Relaxed structures from a DFT study of the aqueous cleavage of the Si-O bond of Si(OH)3-OSi(OH)3 (a cluster model of SiO2) by water (helped by HF); 3 further explicit waters

They can include metastable forms and fragments. Learned potentials proposed many of the starting structures.

The reactants' complex (1 F, 15 H, 11 O and 2 Si atoms, singlet), relaxed in B3LYP-D4 in a continuum of water:
29
pbc="F F F"
O 3.483 0.358 0.549
Si 1.932 0.291 0.033
O 1.947 -0.126 -1.542
O 1.315 1.784 0.243
O 1.073 -0.778 0.905
Si 0.024 -1.913 1.376
O -0.301 -2.761 -0.007
O 0.65 -2.883 2.531
O -1.304 -1.294 2.059
O -0.457 -1.225 -2.247
F -2.398 0.682 0.84
O -0.592 2.235 1.982
O -1.906 0.832 -1.518
O -0.209 2.753 -1.814
H 4.06 -0.402 0.383
H 1.119 -0.504 -1.926
H 0.633 1.942 0.967
H -0.922 -3.504 0.048
H 1.421 -3.43 2.318
H -1.772 -0.546 1.587
H -0.477 -1.916 -1.54
H -0.65 -1.673 -3.085
H -2.123 0.748 -0.478
H -0.42 1.871 2.864
H -1.323 1.678 1.608
H -1.398 0.011 -1.814
H -1.274 1.626 -1.646
H 0.427 2.518 -1.094
H -0.557 3.627 -1.579

The products' complex (1 F, 15 H, 11 O and 2 Si atoms, singlet), relaxed in B3LYP-D4 in a continuum of water:
29
pbc="F F F"
O -2.589 -0.98 0.601
Si -1.573 0.229 0.986
O -2.444 1.323 1.814
O -0.28 -0.299 1.875
O -0.911 0.822 -0.388
Si -0.057 -2.256 -2.049
O -0.609 -0.801 -2.497
O -0.075 -3.264 -3.331
O 1.489 -2.257 -1.487
O -0.874 3.5 2.152
F 3.036 1.358 0.298
O 2.145 -0.799 0.781
O 0.797 2.828 0.007
O -0.99 -2.75 -0.79
H -2.17 -1.724 0.112
H -1.952 2.161 2.028
H -0.429 -0.637 2.771
H -0.73 -0.124 -1.781
H -0.866 -3.317 -3.889
H 2.22 -2.201 -2.123
H -0.189 3.361 1.458
H 2.649 0.399 0.492
H 0.905 3.478 -0.704
H 1.958 -1.316 -0.037
H 1.262 -0.656 1.209
H -0.388 3.503 2.991
H -0.261 1.577 -0.32
H 1.674 2.392 0.114
H -0.748 -3.547 -0.293

An intermediate (1 F, 15 H, 11 O and 2 Si atoms, singlet), relaxed in B3LYP-D4 in a continuum of water:
29
pbc="F F F"
O -2.802 3.024 0.23
Si -1.823 1.734 0.469
O -0.723 2.246 1.599
O -2.723 0.475 1.015
O -0.961 1.304 -0.807
Si -0.312 -0.097 -1.604
O -0.995 0.296 -3.078
O 0.475 -1.523 -2.427
O 1.251 0.41 -1.173
O 2.399 -0.429 2.468
F 1.68 -3.123 -1.163
O 1.75 1.554 1.043
O 0.819 -2.259 1.315
O -1.131 -1.13 -0.535
H -3.608 2.9 -0.293
H -1.012 2.565 2.467
H -2.377 -0.366 0.64
H -1.553 1.086 -3.035
H -0.033 -1.922 -3.148
H 1.978 -0.135 -1.51
H 2.136 -0.347 3.399
H 0.849 1.882 1.348
H 0.068 -1.757 0.941
H 1.586 1.121 0.119
H 2.024 0.772 1.678
H 1.826 -1.153 2.085
H 1.236 -2.649 0.517
H 1.129 -2.42 -1.757
H -1.152 -2.059 -0.804

An intermediate (1 F, 15 H, 11 O and 2 Si atoms, singlet), relaxed in B3LYP-D4 in a continuum of water:
29
pbc="F F F"
O -3.062 -0.016 0.668
Si -1.504 0.363 0.937
O -1.472 1.893 1.446
O -0.753 -0.657 1.997
O -0.61 0.174 -0.449
Si -0.503 -1.346 -1.756
O -0.802 -0.144 -2.865
O -0.312 -2.669 -2.819
O 1.058 -1.496 -1.148
O 0.757 2.673 2.645
F 2.573 1.336 1.229
O 1.817 -0.917 1.268
O 1.131 1.975 -0.883
O -1.785 -1.923 -0.857
H -3.138 -0.812 0.107
H -0.647 2.231 1.903
H -1.07 -0.724 2.911
H -0.718 -0.442 -3.783
H -1.071 -2.892 -3.376
H 1.562 -2.213 -1.563
H 1.486 2.22 2.153
H 2.192 0.124 1.262
H 1.614 1.808 -1.706
H 1.592 -1.161 0.31
H 0.931 -0.895 1.72
H 0.932 3.621 2.547
H 0.081 0.913 -0.665
H 1.778 1.802 -0.15
H -2.058 -2.825 -1.081
